Relaxed surfaces of Nb3Ti8SbO26 (P2/m)

Miller indices refer to the conventional cell with roughly a = 12.5 Å, b = 7.6 Å, c = 10.4 Å, beta = 100.9°. A slab's termination, or an adsorbate's site, needn't be the most stable one. Unless it was free, the lattice is the bulk crystal's, which may come from another functional.

A (001) slab with H2O added as an adsorbate (2 H, 6 Nb, 53 O, 2 Sb and 16 Ti atoms), relaxed in r2SCAN with the first 28 atoms held:
79
Lattice="7.6005 0 0 0 12.507 0 0 0 23.358" pbc="T T F"
O 3.793 8.253 6.147
O 1.902 5.974 6.233
O 5.689 5.982 6.232
O 7.599 8.213 6.151
O 1.891 1.94 6.324
O 5.708 1.941 6.326
O 7.596 4.355 6.34
O 1.901 10.507 6.337
O 5.696 10.503 6.339
O 3.798 4.307 6.351
O 3.8 12.137 6.386
O 7.598 12.125 6.433
Sb 7.597 6.357 6.62
Ti 3.792 10.176 6.634
Ti 1.946 3.707 6.742
Ti 5.655 3.708 6.744
Nb 3.798 6.466 6.672
Ti 7.592 10.094 6.706
Ti 1.884 0.097 6.795
Ti 5.713 0.098 6.796
O 1.907 3.832 8.449
O 3.797 6.496 8.435
O 3.794 10.03 8.407
O 7.596 10.014 8.446
O 1.918 0.082 8.51
O 5.679 0.081 8.511
O 5.688 3.835 8.451
O 7.594 6.415 8.49
Nb 3.799 10.125 10.286
Ti 1.891 0.189 10.441
Ti 5.705 0.188 10.441
O 1.906 1.973 10.424
O 5.695 1.972 10.424
Ti 1.902 3.753 10.409
Ti 5.704 3.753 10.41
O 3.797 4.278 10.395
O 7.598 4.251 10.412
O 5.685 5.95 10.422
O 1.909 5.951 10.417
Nb 7.597 6.33 10.417
O 3.794 8.224 10.421
O 7.598 8.223 10.434
O 5.689 10.502 10.436
Nb 7.598 10.108 10.475
O 1.905 10.496 10.454
O 3.797 12.169 10.456
O 7.6 12.198 10.452
Nb 3.797 6.336 10.563
O 1.917 3.862 12.348
O 5.677 3.86 12.348
O 1.916 0.124 12.4
O 5.675 0.118 12.397
O 0 6.425 12.4
O 3.823 9.942 12.404
O 7.577 10.027 12.407
O 3.795 6.431 12.451
Ti 1.937 0.238 14.105
Ti 5.653 0.242 14.102
Ti 1.885 3.842 14.062
Ti 5.712 3.845 14.062
Ti 7.599 6.337 14.136
Ti 3.796 6.279 14.219
Nb 3.796 9.988 14.165
Sb 0 10.104 14.304
O 7.598 4.316 14.427
O 1.891 2.003 14.539
O 5.703 2.005 14.54
O 3.8 4.315 14.475
O 1.902 5.938 14.525
O 5.696 5.943 14.523
O 3.796 12.146 14.507
O 7.599 12.117 14.498
O 1.919 10.475 14.576
O 5.675 10.482 14.639
O 0.006 8.201 14.703
O 3.8 8.205 14.725
H 7.558 9.018 16.58
O 7.555 9.994 16.617
H 6.646 10.242 16.832

A (001) slab with H2O added as an adsorbate (2 H, 6 Nb, 53 O, 2 Sb and 16 Ti atoms), relaxed in r2SCAN with the first 28 atoms held:
79
Lattice="7.6005 0 0 0 12.507 0 0 0 23.358" pbc="T T F"
O 3.793 8.253 6.147
O 1.902 5.974 6.233
O 5.689 5.982 6.232
O 7.599 8.213 6.151
O 1.891 1.94 6.324
O 5.708 1.941 6.326
O 7.596 4.355 6.34
O 1.901 10.507 6.337
O 5.696 10.503 6.339
O 3.798 4.307 6.351
O 3.8 12.137 6.386
O 7.598 12.125 6.433
Sb 7.597 6.357 6.62
Ti 3.792 10.176 6.634
Ti 1.946 3.707 6.742
Ti 5.655 3.708 6.744
Nb 3.798 6.466 6.672
Ti 7.592 10.094 6.706
Ti 1.884 0.097 6.795
Ti 5.713 0.098 6.796
O 1.907 3.832 8.449
O 3.797 6.496 8.435
O 3.794 10.03 8.407
O 7.596 10.014 8.446
O 1.918 0.082 8.51
O 5.679 0.081 8.511
O 5.688 3.835 8.451
O 7.594 6.415 8.49
Nb 3.799 10.119 10.288
Ti 1.893 0.192 10.443
Ti 5.698 0.191 10.443
O 1.91 1.975 10.428
O 5.685 1.973 10.424
Ti 1.899 3.759 10.4
Ti 5.696 3.758 10.402
O 3.796 4.281 10.41
O 7.595 4.256 10.407
O 1.907 5.953 10.429
O 5.684 5.954 10.45
Nb 7.593 6.334 10.416
O 3.806 8.226 10.437
O 7.589 8.226 10.427
Nb 7.598 10.113 10.431
O 1.907 10.5 10.436
O 5.689 10.503 10.434
O 7.599 12.201 10.447
O 3.798 12.174 10.462
Nb 3.791 6.339 10.641
O 5.688 3.842 12.346
O 1.896 3.859 12.344
O 1.911 0.116 12.41
O 5.689 0.111 12.41
O 0.021 6.449 12.415
O 3.8 9.97 12.408
O 7.597 10.027 12.369
O 3.775 6.429 12.503
Ti 1.942 0.241 14.115
Ti 5.661 0.23 14.114
Ti 1.859 3.839 14.053
Ti 5.721 3.821 14.055
Ti 0.021 6.361 14.146
Nb 3.801 10.017 14.171
Sb 0.003 10.099 14.235
Ti 3.85 6.224 14.326
O 7.58 4.308 14.423
O 1.879 2.005 14.545
O 5.714 1.996 14.545
O 3.795 4.299 14.453
O 5.705 5.951 14.509
O 0.004 12.103 14.518
O 3.802 12.158 14.517
O 1.86 5.914 14.561
O 1.905 10.489 14.63
O 5.701 10.495 14.628
O 0.009 8.246 14.731
O 3.813 8.255 14.721
H 2.706 6.205 16.633
O 3.659 6.355 16.577
H 3.762 7.316 16.627

A (001) slab with H2O added as an adsorbate (2 H, 6 Nb, 53 O, 2 Sb and 16 Ti atoms), relaxed in r2SCAN with the first 28 atoms held:
79
Lattice="7.6005 0 0 0 12.507 0 0 0 23.358" pbc="T T F"
O 3.793 8.253 6.147
O 1.902 5.974 6.233
O 5.689 5.982 6.232
O 7.599 8.213 6.151
O 1.891 1.94 6.324
O 5.708 1.941 6.326
O 7.596 4.355 6.34
O 1.901 10.507 6.337
O 5.696 10.503 6.339
O 3.798 4.307 6.351
O 3.8 12.137 6.386
O 7.598 12.125 6.433
Sb 7.597 6.357 6.62
Ti 3.792 10.176 6.634
Ti 1.946 3.707 6.742
Ti 5.655 3.708 6.744
Nb 3.798 6.466 6.672
Ti 7.592 10.094 6.706
Ti 1.884 0.097 6.795
Ti 5.713 0.098 6.796
O 1.907 3.832 8.449
O 3.797 6.496 8.435
O 3.794 10.03 8.407
O 7.596 10.014 8.446
O 1.918 0.082 8.51
O 5.679 0.081 8.511
O 5.688 3.835 8.451
O 7.594 6.415 8.49
Nb 3.794 10.117 10.309
Ti 1.888 0.189 10.441
Ti 5.691 0.189 10.445
O 1.899 1.973 10.425
O 5.686 1.973 10.423
Ti 1.889 3.753 10.409
Ti 5.699 3.754 10.411
O 3.795 4.277 10.392
O 7.596 4.251 10.415
O 5.686 5.948 10.42
O 1.904 5.953 10.418
Nb 7.594 6.339 10.421
O 3.799 8.226 10.441
O 7.585 8.224 10.422
Nb 7.596 10.118 10.427
O 1.906 10.501 10.429
O 5.683 10.5 10.449
O 7.595 12.196 10.439
O 3.796 12.173 10.465
Nb 3.794 6.327 10.558
O 1.918 3.86 12.348
O 5.677 3.858 12.349
O 1.899 0.115 12.398
O 5.692 0.125 12.401
O 3.796 6.406 12.441
O 7.599 6.442 12.415
O 0.021 10.022 12.355
O 3.769 9.97 12.457
Ti 1.939 0.236 14.103
Ti 5.647 0.235 14.107
Ti 1.882 3.84 14.062
Ti 5.714 3.839 14.063
Ti 3.799 6.259 14.21
Ti 7.599 6.354 14.152
Nb 3.804 9.982 14.236
Sb 0.002 10.095 14.22
O 7.598 4.326 14.427
O 1.882 2.001 14.539
O 5.709 2.002 14.541
O 3.798 4.301 14.476
O 1.9 5.941 14.526
O 5.697 5.939 14.524
O 7.593 12.102 14.511
O 3.794 12.158 14.495
O 1.888 10.488 14.643
O 5.705 10.472 14.57
O 0.003 8.243 14.722
O 3.803 8.161 14.704
O 3.762 10.068 16.68
H 3.716 9.117 16.844
H 2.888 10.407 16.899

A (001) slab with H2O added as an adsorbate (2 H, 6 Nb, 53 O, 2 Sb and 16 Ti atoms), relaxed in r2SCAN with the first 28 atoms held:
79
Lattice="7.6005 0 0 0 12.507 0 0 0 23.358" pbc="T T F"
O 3.793 8.253 6.147
O 1.902 5.974 6.233
O 5.689 5.982 6.232
O 7.599 8.213 6.151
O 1.891 1.94 6.324
O 5.708 1.941 6.326
O 7.596 4.355 6.34
O 1.901 10.507 6.337
O 5.696 10.503 6.339
O 3.798 4.307 6.351
O 3.8 12.137 6.386
O 7.598 12.125 6.433
Sb 7.597 6.357 6.62
Ti 3.792 10.176 6.634
Ti 1.946 3.707 6.742
Ti 5.655 3.708 6.744
Nb 3.798 6.466 6.672
Ti 7.592 10.094 6.706
Ti 1.884 0.097 6.795
Ti 5.713 0.098 6.796
O 1.907 3.832 8.449
O 3.797 6.496 8.435
O 3.794 10.03 8.407
O 7.596 10.014 8.446
O 1.918 0.082 8.51
O 5.679 0.081 8.511
O 5.688 3.835 8.451
O 7.594 6.415 8.49
Nb 3.798 10.137 10.283
Ti 1.884 0.188 10.431
Ti 5.708 0.187 10.429
O 1.89 1.975 10.4
O 5.706 1.975 10.403
Ti 1.906 3.75 10.403
Ti 5.695 3.749 10.404
O 3.797 4.279 10.382
O 7.597 4.253 10.422
O 1.91 5.952 10.42
O 5.684 5.956 10.421
Nb 7.598 6.321 10.397
O 3.789 8.222 10.422
O 3.796 12.163 10.43
O 0.002 8.217 10.465
O 1.899 10.491 10.477
O 5.694 10.493 10.451
O 7.597 12.187 10.475
Nb 3.797 6.345 10.557
Nb 7.596 10.097 10.555
O 1.951 3.846 12.343
O 5.646 3.849 12.342
O 1.955 0.175 12.373
O 5.635 0.162 12.371
O 7.598 6.393 12.395
O 3.83 9.951 12.387
O 3.797 6.425 12.46
O 7.57 10.006 12.494
Ti 1.955 0.265 14.08
Ti 5.633 0.267 14.078
Ti 1.933 3.822 14.056
Ti 5.667 3.823 14.055
Ti 7.6 6.173 14.1
Nb 3.796 10.016 14.145
Ti 3.799 6.307 14.221
O -0.001 4.267 14.383
Sb 7.598 10.237 14.422
O 7.593 12.239 14.427
O 3.802 4.322 14.482
O 1.9 5.926 14.531
O 5.702 5.932 14.53
O 1.94 10.547 14.493
O 3.794 12.189 14.489
O 1.932 2.026 14.556
O 5.662 2.026 14.553
O 5.648 10.563 14.573
O 0.028 8.172 14.713
O 3.802 8.217 14.704
H 0.055 8.229 15.685
O 0.07 10.105 16.395
H 6.852 10.454 16.762

A (001) slab with NH3 added as an adsorbate (3 H, 1 N, 6 Nb, 52 O, 2 Sb and 16 Ti atoms), relaxed in r2SCAN with the first 28 atoms held:
80
Lattice="7.6005 0 0 0 12.507 0 0 0 23.358" pbc="T T F"
O 3.793 8.253 6.147
O 1.902 5.974 6.233
O 5.689 5.982 6.232
O 7.599 8.213 6.151
O 1.891 1.94 6.324
O 5.708 1.941 6.326
O 7.596 4.355 6.34
O 1.901 10.507 6.337
O 5.696 10.503 6.339
O 3.798 4.307 6.351
O 3.8 12.137 6.386
O 7.598 12.125 6.433
Sb 7.597 6.357 6.62
Ti 3.792 10.176 6.634
Ti 1.946 3.707 6.742
Ti 5.655 3.708 6.744
Nb 3.798 6.466 6.672
Ti 7.592 10.094 6.706
Ti 1.884 0.097 6.795
Ti 5.713 0.098 6.796
O 1.907 3.832 8.449
O 3.797 6.496 8.435
O 3.794 10.03 8.407
O 7.596 10.014 8.446
O 1.918 0.082 8.51
O 5.679 0.081 8.511
O 5.688 3.835 8.451
O 7.594 6.415 8.49
Nb 3.803 10.114 10.287
Ti 1.905 0.191 10.442
Ti 5.706 0.191 10.442
O 1.923 1.973 10.424
O 5.699 1.973 10.425
Ti 1.914 3.759 10.397
Ti 5.71 3.759 10.4
O 0.001 4.254 10.41
O 3.8 4.279 10.408
O 1.91 5.952 10.442
O 5.691 5.951 10.444
Nb 0.001 6.333 10.413
O 0.003 8.226 10.428
O 3.8 8.227 10.442
Nb 0.003 10.114 10.43
O 1.909 10.501 10.437
O 5.691 10.501 10.437
O 0.001 12.2 10.45
O 3.8 12.176 10.463
Nb 3.801 6.336 10.658
O 1.91 3.842 12.346
O 5.685 3.848 12.346
O 1.906 0.119 12.414
O 5.684 0.115 12.412
O 7.598 6.45 12.417
O 3.798 9.984 12.409
O 7.598 10.02 12.371
O 3.798 6.421 12.508
Ti 1.938 0.237 14.117
Ti 5.655 0.236 14.116
Ti 1.875 3.832 14.052
Ti 5.728 3.832 14.053
Ti 7.594 6.355 14.145
Nb 3.798 10.014 14.17
Sb 7.598 10.096 14.236
O 0.001 4.307 14.427
Ti 3.796 6.236 14.36
O 3.8 4.287 14.483
O 1.883 5.925 14.535
O 5.72 5.927 14.537
O 7.597 12.101 14.524
O 3.798 12.16 14.524
O 1.883 2.001 14.558
O 5.718 2.001 14.555
O 1.901 10.487 14.634
O 5.695 10.488 14.635
O 3.803 8.246 14.694
O 7.598 8.244 14.747
N 3.799 6.319 16.628
H 2.953 6.781 16.94
H 4.596 6.868 16.926
H 3.85 5.403 17.057

A (001) slab with NH3 added as an adsorbate (3 H, 1 N, 6 Nb, 52 O, 2 Sb and 16 Ti atoms), relaxed in r2SCAN with the first 28 atoms held:
80
Lattice="7.6005 0 0 0 12.507 0 0 0 23.358" pbc="T T F"
O 3.793 8.253 6.147
O 1.902 5.974 6.233
O 5.689 5.982 6.232
O 7.599 8.213 6.151
O 1.891 1.94 6.324
O 5.708 1.941 6.326
O 7.596 4.355 6.34
O 1.901 10.507 6.337
O 5.696 10.503 6.339
O 3.798 4.307 6.351
O 3.8 12.137 6.386
O 7.598 12.125 6.433
Sb 7.597 6.357 6.62
Ti 3.792 10.176 6.634
Ti 1.946 3.707 6.742
Ti 5.655 3.708 6.744
Nb 3.798 6.466 6.672
Ti 7.592 10.094 6.706
Ti 1.884 0.097 6.795
Ti 5.713 0.098 6.796
O 1.907 3.832 8.449
O 3.797 6.496 8.435
O 3.794 10.03 8.407
O 7.596 10.014 8.446
O 1.918 0.082 8.51
O 5.679 0.081 8.511
O 5.688 3.835 8.451
O 7.594 6.415 8.49
Nb 3.793 10.117 10.321
Ti 1.891 0.188 10.439
Ti 5.691 0.19 10.44
O 1.9 1.973 10.422
O 5.686 1.974 10.419
Ti 1.891 3.753 10.409
Ti 5.701 3.753 10.409
O 3.797 4.275 10.391
O 7.597 4.251 10.415
O 1.905 5.95 10.418
O 5.688 5.952 10.421
Nb 7.593 6.341 10.42
O 0.004 8.224 10.422
O 3.8 8.224 10.443
Nb 7.594 10.12 10.424
O 1.906 10.504 10.434
O 5.685 10.501 10.441
O 7.596 12.196 10.438
O 3.798 12.177 10.463
Nb 3.793 6.326 10.556
O 1.918 3.855 12.35
O 5.679 3.854 12.35
O 1.898 0.121 12.397
O 5.697 0.129 12.396
O 3.796 6.394 12.439
O 7.598 6.444 12.416
O 0.003 10.018 12.353
O 3.785 9.984 12.456
Ti 1.945 0.235 14.102
Ti 5.648 0.237 14.1
Ti 1.88 3.836 14.063
Ti 5.715 3.838 14.062
Ti 3.797 6.249 14.207
Ti 7.598 6.353 14.152
Sb 0 10.096 14.215
Nb 3.797 9.964 14.252
O 7.596 4.324 14.43
O 1.878 2 14.548
O 5.713 2.002 14.55
O 3.798 4.293 14.48
O 1.899 5.932 14.529
O 5.696 5.938 14.526
O 7.594 12.103 14.515
O 3.798 12.18 14.501
O 1.887 10.488 14.619
O 5.706 10.475 14.596
O 3.793 8.149 14.68
O 0.003 8.245 14.732
N 3.777 10.126 16.683
H 2.937 9.677 17.028
H 3.781 11.087 17.005
H 4.575 9.648 17.083

A (001) slab with NH3 added as an adsorbate (3 H, 1 N, 6 Nb, 52 O, 2 Sb and 16 Ti atoms), relaxed in r2SCAN with the first 28 atoms held:
80
Lattice="7.6005 0 0 0 12.507 0 0 0 23.358" pbc="T T F"
O 3.793 8.253 6.147
O 1.902 5.974 6.233
O 5.689 5.982 6.232
O 7.599 8.213 6.151
O 1.891 1.94 6.324
O 5.708 1.941 6.326
O 7.596 4.355 6.34
O 1.901 10.507 6.337
O 5.696 10.503 6.339
O 3.798 4.307 6.351
O 3.8 12.137 6.386
O 7.598 12.125 6.433
Sb 7.597 6.357 6.62
Ti 3.792 10.176 6.634
Ti 1.946 3.707 6.742
Ti 5.655 3.708 6.744
Nb 3.798 6.466 6.672
Ti 7.592 10.094 6.706
Ti 1.884 0.097 6.795
Ti 5.713 0.098 6.796
O 1.907 3.832 8.449
O 3.797 6.496 8.435
O 3.794 10.03 8.407
O 7.596 10.014 8.446
O 1.918 0.082 8.51
O 5.679 0.081 8.511
O 5.688 3.835 8.451
O 7.594 6.415 8.49
Nb 3.794 10.123 10.285
Ti 5.689 0.192 10.44
O 5.67 1.976 10.424
Ti 1.882 3.751 10.4
Ti 5.689 3.758 10.406
O 3.786 4.282 10.391
O 7.586 4.254 10.412
O 5.675 5.942 10.423
O 1.896 5.97 10.415
Nb 7.583 6.34 10.42
O 3.807 8.227 10.421
O 7.521 8.225 10.417
Nb 7.59 10.117 10.424
O 1.903 10.49 10.441
O 5.682 10.511 10.433
Ti 1.884 0.184 10.507
O 1.885 1.972 10.458
O 3.792 12.171 10.474
O 7.593 12.195 10.453
Nb 3.786 6.335 10.563
O 1.913 3.923 12.331
O 1.902 0.082 12.446
O 5.69 0.123 12.398
O 5.671 3.856 12.355
O 3.795 6.438 12.45
O 7.59 6.453 12.412
O 3.805 9.94 12.415
O 7.592 10.007 12.358
Ti 1.882 3.9 14.04
Ti 5.665 0.232 14.102
Ti 5.706 3.849 14.065
Ti 1.956 0.273 14.194
Ti 3.803 6.298 14.22
Ti 7.588 6.371 14.151
Nb 3.796 9.987 14.174
Sb 7.598 10.087 14.221
O 7.592 4.34 14.433
O 1.905 2.058 14.487
O 3.798 4.331 14.482
O 1.897 5.967 14.521
O 5.692 5.955 14.523
O 3.823 12.131 14.503
O 7.581 12.085 14.506
O 5.711 2.001 14.559
O 1.903 10.419 14.631
O 5.695 10.462 14.625
O 3.812 8.201 14.727
O 7.585 8.238 14.727
N 1.885 0.217 16.531
H 1.058 0.719 16.83
H 2.695 0.719 16.875
H 1.874 11.803 16.951

A (001) slab with NH3 added as an adsorbate (3 H, 1 N, 6 Nb, 52 O, 2 Sb and 16 Ti atoms), relaxed in r2SCAN with the first 28 atoms held:
80
Lattice="7.6005 0 0 0 12.507 0 0 0 23.358" pbc="T T F"
O 3.793 8.253 6.147
O 1.902 5.974 6.233
O 5.689 5.982 6.232
O 7.599 8.213 6.151
O 1.891 1.94 6.324
O 5.708 1.941 6.326
O 7.596 4.355 6.34
O 1.901 10.507 6.337
O 5.696 10.503 6.339
O 3.798 4.307 6.351
O 3.8 12.137 6.386
O 7.598 12.125 6.433
Sb 7.597 6.357 6.62
Ti 3.792 10.176 6.634
Ti 1.946 3.707 6.742
Ti 5.655 3.708 6.744
Nb 3.798 6.466 6.672
Ti 7.592 10.094 6.706
Ti 1.884 0.097 6.795
Ti 5.713 0.098 6.796
O 1.907 3.832 8.449
O 3.797 6.496 8.435
O 3.794 10.03 8.407
O 7.596 10.014 8.446
O 1.918 0.082 8.51
O 5.679 0.081 8.511
O 5.688 3.835 8.451
O 7.594 6.415 8.49
Nb 3.798 10.128 10.283
Ti 1.884 0.188 10.435
Ti 5.702 0.189 10.436
O 1.898 1.973 10.421
O 5.688 1.973 10.421
Ti 1.896 3.753 10.408
Ti 5.697 3.753 10.409
O 7.596 4.249 10.41
O 3.796 4.277 10.397
O 1.909 5.949 10.417
O 5.682 5.949 10.418
Nb 7.595 6.327 10.416
O 3.796 8.224 10.421
O 7.596 8.223 10.449
O 1.903 10.498 10.447
O 5.689 10.498 10.446
Nb 7.598 10.105 10.489
O 3.797 12.167 10.453
O 7.597 12.2 10.451
Nb 3.795 6.338 10.559
O 1.914 3.855 12.35
O 1.921 0.126 12.394
O 5.674 0.126 12.395
O 5.679 3.856 12.35
O 7.598 6.4 12.394
O 3.797 9.939 12.401
O 7.596 10.051 12.423
O 3.795 6.43 12.452
Ti 1.941 0.24 14.097
Ti 5.654 0.242 14.098
Ti 1.882 3.84 14.063
Ti 5.712 3.841 14.063
Ti 7.597 6.34 14.133
Ti 3.796 6.274 14.217
Nb 3.797 9.989 14.159
Sb 7.597 10.094 14.332
O 7.597 4.305 14.439
O 3.797 4.314 14.478
O 1.901 5.936 14.529
O 5.693 5.936 14.528
O 7.597 12.126 14.509
O 3.798 12.151 14.51
O 1.896 2.002 14.551
O 5.697 2.002 14.551
O 1.927 10.485 14.613
O 5.667 10.484 14.614
O 3.797 8.206 14.737
O 7.598 8.184 14.654
N 7.599 10.095 16.605
H 0.824 9.595 16.913
H 6.771 9.601 16.915
H 0.003 11.041 16.968

A (001) slab (6 Nb, 52 O, 2 Sb and 16 Ti atoms), relaxed in r2SCAN with the first 28 atoms held:
76
Lattice="7.6005 0 0 0 12.507 0 0 0 23.358" pbc="T T F"
O 3.793 8.253 6.147
O 1.902 5.974 6.233
O 5.689 5.982 6.232
O 7.599 8.213 6.151
O 1.891 1.94 6.324
O 5.708 1.941 6.326
O 7.596 4.355 6.34
O 1.901 10.507 6.337
O 5.696 10.503 6.339
O 3.798 4.307 6.351
O 3.8 12.137 6.386
O 7.598 12.125 6.433
Sb 7.597 6.357 6.62
Ti 3.792 10.176 6.634
Ti 1.946 3.707 6.742
Ti 5.655 3.708 6.744
Nb 3.798 6.466 6.672
Ti 7.592 10.094 6.706
Ti 1.884 0.097 6.795
Ti 5.713 0.098 6.796
O 1.907 3.832 8.449
O 3.797 6.496 8.435
O 3.794 10.03 8.407
O 7.596 10.014 8.446
O 1.918 0.082 8.51
O 5.679 0.081 8.511
O 5.688 3.835 8.451
O 7.594 6.415 8.49
Nb 3.798 10.12 10.291
Ti 1.891 0.19 10.446
Ti 5.697 0.19 10.448
O 1.903 1.972 10.43
O 5.688 1.972 10.429
Ti 1.896 3.755 10.41
Ti 5.703 3.755 10.411
O 3.796 4.279 10.395
O 7.597 4.252 10.414
O 5.686 5.95 10.422
O 1.907 5.952 10.419
Nb 7.595 6.336 10.423
O 3.799 8.226 10.427
O 7.593 8.226 10.428
Nb 7.598 10.114 10.435
O 1.908 10.499 10.437
O 5.687 10.5 10.44
O 7.598 12.2 10.445
O 3.797 12.172 10.462
Nb 3.795 6.332 10.568
O 1.915 3.864 12.348
O 5.678 3.863 12.348
O 1.908 0.109 12.408
O 5.684 0.108 12.408
O 7.598 6.44 12.411
O 0.004 10.031 12.368
O 3.795 9.954 12.423
O 3.794 6.425 12.451
Ti 1.94 0.235 14.115
Ti 5.65 0.236 14.115
Ti 1.881 3.847 14.062
Ti 5.711 3.847 14.062
Ti 3.796 6.276 14.224
Ti 7.596 6.358 14.152
Nb 3.794 9.986 14.185
Sb 7.594 10.093 14.238
O 7.596 4.327 14.425
O 1.887 2.003 14.531
O 5.704 2.003 14.531
O 3.796 4.315 14.473
O 1.898 5.947 14.52
O 5.694 5.947 14.518
O 3.795 12.142 14.51
O 7.595 12.096 14.517
O 1.899 10.471 14.627
O 5.688 10.472 14.625
O 3.797 8.199 14.713
O 7.592 8.237 14.71
